Relaxed structures: P-3m1 Ag2BaS2(10-11) on R-3c AlF3(11-20)

2 cells of Ag2BaS2(10-11) on 2 of AlF3(11-20), with [11-2-3] along [1-100]; the film is strained by +2.1% and −4.4% in the plane and +1.3% along its normal. The learned potential PET-MAD placed the film on the substrate, for up to three pairs of terminations. DFT then relaxed up to 6 Å on each side of the interface, with the rest of the substrate held and the rest of the film rigid, and the same atoms of each slab alone.

The interface (28 Ag, 32 Al, 14 Ba, 96 F and 28 S atoms), relaxed in r2SCAN+rVV10:
198
Lattice="-4.6015 6.9142 0 -5.3924 -6.9142 0 0 0 57.6" pbc="T T F"
F -7.16 -3.974 7.282
F -6.764 2.94 7.282
F -8.382 0.502 7.461
F -3.385 0.502 7.461
F -7.564 -1.722 8.321
F -2.567 -1.722 8.321
Al -7.66 -3.473 8.761
Al -7.545 0.018 8.797
Al -2.548 0.018 8.797
Al -7.265 3.441 8.761
F -7.348 1.727 9.403
F -2.352 1.727 9.403
F -4.212 -3.158 9.58
F -5.964 -0.304 9.582
F -0.967 -0.304 9.582
F -3.816 3.756 9.58
F -6.623 -3.1 10.14
F -6.228 3.814 10.14
F -8.532 -0.38 10.203
F -3.535 -0.38 10.203
F -5.277 -5.192 10.642
F -4.882 1.722 10.642
Al -5.17 -3.469 11.102
Al -5.02 0.002 11.111
Al -0.023 0.002 11.111
Al -4.775 3.446 11.102
F -5.103 -1.735 11.576
F -4.708 5.179 11.576
F -3.684 -3.794 12.044
F -6.51 0.338 12.044
F -1.513 0.338 12.044
F -3.289 3.12 12.044
F -6.198 -3.804 12.552
F -9.002 0.34 12.573
F -4.005 0.34 12.573
F -5.803 3.11 12.552
F -7.594 -1.728 13.029
F -2.597 -1.728 13.029
Al -2.696 -3.457 13.513
Al -7.495 0 13.513
Al -2.498 0 13.513
Al -2.301 3.457 13.513
F -7.396 1.729 13.998
F -2.4 1.729 13.998
F -4.178 -3.108 14.47
F -6.014 -0.349 14.47
F -1.017 -0.349 14.47
F -3.782 3.806 14.47
F -6.676 -3.108 14.954
F -8.512 -0.349 14.954
F -3.515 -0.349 14.954
F -6.281 3.806 14.954
F -5.294 -5.186 15.426
F -4.898 1.729 15.426
Al -5.195 -3.457 15.911
Al -4.997 0 15.911
Al 0 0 15.911
Al -4.799 3.457 15.911
F -5.096 -1.728 16.395
F -4.7 5.186 16.395
F -3.713 -3.806 16.867
F -6.479 0.349 16.867
F -1.482 0.349 16.867
F -3.317 3.108 16.867
F -6.211 -3.806 17.352
F -8.977 0.349 17.352
F -3.98 0.349 17.352
F -5.816 3.108 17.352
F -7.594 -1.728 17.824
F -2.597 -1.728 17.824
Al -2.696 -3.457 18.308
Al -7.495 0 18.308
Al -2.498 0 18.308
Al -2.301 3.457 18.308
F -7.396 1.729 18.793
F -2.4 1.729 18.793
F -4.178 -3.108 19.265
F -6.014 -0.349 19.265
F -1.017 -0.349 19.265
F -3.782 3.806 19.265
F -6.676 -3.108 19.749
F -8.512 -0.349 19.749
F -3.515 -0.349 19.749
F -6.281 3.806 19.749
F -5.294 -5.186 20.221
F -4.898 1.729 20.221
Al -5.195 -3.457 20.706
Al -4.997 0 20.706
Al 0 0 20.706
Al -4.799 3.457 20.706
F -5.099 -1.73 21.19
F -4.699 5.18 21.19
F -3.686 -3.788 21.65
F -6.481 0.37 21.645
F -3.277 3.103 21.601
F -1.482 0.332 21.716
F -6.18 -3.833 22.16
F -8.957 0.318 22.162
F -4.011 0.343 22.156
F -5.784 3.11 22.169
F -7.519 -1.73 22.611
F -2.588 -1.72 22.67
Al -7.678 -3.458 23.055
Al -7.433 0.004 23.122
Al -7.264 3.456 23.109
Al -2.595 0.01 23.171
F -7.409 1.742 23.58
F -2.471 1.752 23.574
F -3.817 3.881 23.892
F -4.147 -3.061 24.019
F -5.978 -0.299 24.067
F -1.132 -0.326 24.146
F -6.741 -3.178 24.573
F -8.488 -0.379 24.559
F -6.276 3.759 24.619
F -3.588 -0.274 24.656
F -5.326 -5.184 24.809
F -4.958 1.783 25.233
Al -5.181 -3.466 25.359
Al -9.956 0.011 25.389
Al -4.652 3.515 25.381
Al -5.128 0.012 25.761
F -4.798 5.218 25.934
F -5.261 -1.817 25.953
F -6.669 0.322 26.429
F -3.369 3.262 26.424
F -4.172 -3.94 26.628
F -5.701 -6.346 26.923
S -3.975 0.042 27.866
Ag -3.78 2.409 28.724
Ag -6.21 -0.699 28.869
S -6.768 -3.381 29.075
Ba -3.742 -3.116 29.073
Ba -1.119 0.401 29.322
S -5.333 4.172 29.686
S -8.065 0.767 29.785
Ag -8.396 -1.776 30.422
Ag -5.785 1.683 30.521
Ag -6.526 -3.662 31.613
Ag -3.77 -0.272 32.055
S -4.155 -2.74 32.36
S -1.487 0.724 32.435
Ba -5.709 4.535 32.742
Ba -8.463 1.09 32.783
S -8.075 -2.027 33.106
S -5.397 1.445 33.059
Ag -5.774 -1.09 33.804
Ag -3.078 2.367 33.804
Ag -3.845 -2.943 35.135
Ag -1.149 0.514 35.135
S -8.809 1.395 35.865
S -6.113 4.852 35.865
Ba -8.495 -1.712 36.16
Ba -5.799 1.745 36.16
S -5.484 -1.369 36.454
S -2.788 2.088 36.454
Ag -5.843 -3.933 37.186
Ag -3.147 -0.476 37.186
Ag -8.515 1.128 38.517
Ag -5.819 4.585 38.517
S -8.878 -1.449 39.246
S -6.182 2.009 39.246
Ba -5.868 -1.098 39.542
Ba -3.172 2.359 39.542
S -5.553 -4.212 39.836
S -2.857 -0.755 39.836
Ag -3.216 -3.319 40.568
Ag -0.52 0.138 40.568
Ag -8.584 -1.716 41.899
Ag -5.888 1.741 41.899
S -6.251 -0.835 42.628
S -3.555 2.622 42.628
Ba -5.937 -3.942 42.924
Ba -3.241 -0.485 42.924
S -2.926 -3.598 43.218
S -0.23 -0.141 43.218
Ag -7.886 0.751 43.95
Ag -5.19 4.208 43.95
Ag -5.957 -1.102 45.28
Ag -3.261 2.355 45.28
S -6.325 -3.619 45.961
S -3.629 -0.162 45.961
Ba -3.248 -3.273 46.295
Ba -0.552 0.184 46.295
S -7.525 0.566 46.682
S -4.829 4.024 46.682
Ag -7.904 -1.936 47.482
Ag -5.208 1.521 47.482
Ag -5.879 -3.818 48.46
Ag -3.182 -0.361 48.46
S -3.628 -3.003 49.369
S -0.932 0.454 49.369
Ba -7.968 0.859 49.818
Ba -5.272 4.316 49.818
Ag -5.344 -1.261 49.955
Ag -2.648 2.196 49.955
S -7.673 -2.222 50.106
S -4.977 1.235 50.106

The strained slab of P-3m1 Ag2BaS2(10-11) alone (28 Ag, 14 Ba and 28 S atoms), relaxed in r2SCAN+rVV10:
70
Lattice="-4.6015 6.9142 0 -5.3924 -6.9142 0 0 0 34.56" pbc="T T F"
S -6.605 -3.366 6.737
S -3.91 0.092 6.739
Ag -6.216 -0.887 6.892
Ag -3.52 2.572 6.894
Ba -3.608 -3 7.033
Ba -0.913 0.458 7.033
S -7.942 0.859 7.454
S -5.246 4.317 7.454
Ag -8.408 -1.738 8.346
Ag -5.709 1.715 8.345
Ag -6.415 -3.643 9.331
Ag -3.717 -0.189 9.335
S -4.075 -2.691 10.149
S -1.378 0.767 10.149
Ba -8.343 1.153 10.534
Ba -5.647 4.609 10.534
S -7.952 -1.968 10.852
S -5.256 1.489 10.852
Ag -5.624 -1.02 11.545
Ag -2.928 2.437 11.545
Ag -3.695 -2.873 12.876
Ag -0.998 0.584 12.876
S -8.659 1.465 13.605
S -5.963 4.922 13.605
Ba -8.345 -1.642 13.9
Ba -5.649 1.815 13.9
S -5.334 -1.299 14.195
S -2.638 2.158 14.195
Ag -5.693 -3.863 14.927
Ag -2.997 -0.406 14.927
Ag -8.365 1.197 16.257
Ag -5.669 4.655 16.257
S -8.728 -1.379 16.987
S -6.032 2.078 16.987
Ba -5.717 -1.029 17.282
Ba -3.021 2.429 17.282
S -5.403 -4.142 17.577
S -2.707 -0.685 17.577
Ag -3.066 -3.25 18.309
Ag -0.369 0.207 18.309
Ag -8.434 -1.646 19.639
Ag -5.738 1.811 19.639
S -6.101 -0.765 20.369
S -3.404 2.692 20.369
Ba -5.787 -3.872 20.664
Ba -3.09 -0.415 20.664
S -2.776 -3.529 20.959
S -0.079 -0.071 20.959
Ag -7.736 0.821 21.691
Ag -5.04 4.278 21.691
Ag -5.807 -1.032 23.021
Ag -3.111 2.425 23.021
S -6.175 -3.549 23.702
S -3.479 -0.092 23.702
Ba -3.098 -3.203 24.036
Ba -0.402 0.254 24.036
S -7.375 0.636 24.423
S -4.679 4.093 24.423
Ag -7.753 -1.866 25.223
Ag -5.057 1.591 25.223
Ag -5.728 -3.748 26.201
Ag -3.032 -0.291 26.201
S -3.478 -2.933 27.11
S -0.782 0.524 27.11
Ba -7.817 0.929 27.559
Ba -5.121 4.386 27.559
Ag -5.194 -1.191 27.695
Ag -2.498 2.266 27.695
S -7.523 -2.152 27.846
S -4.827 1.305 27.846
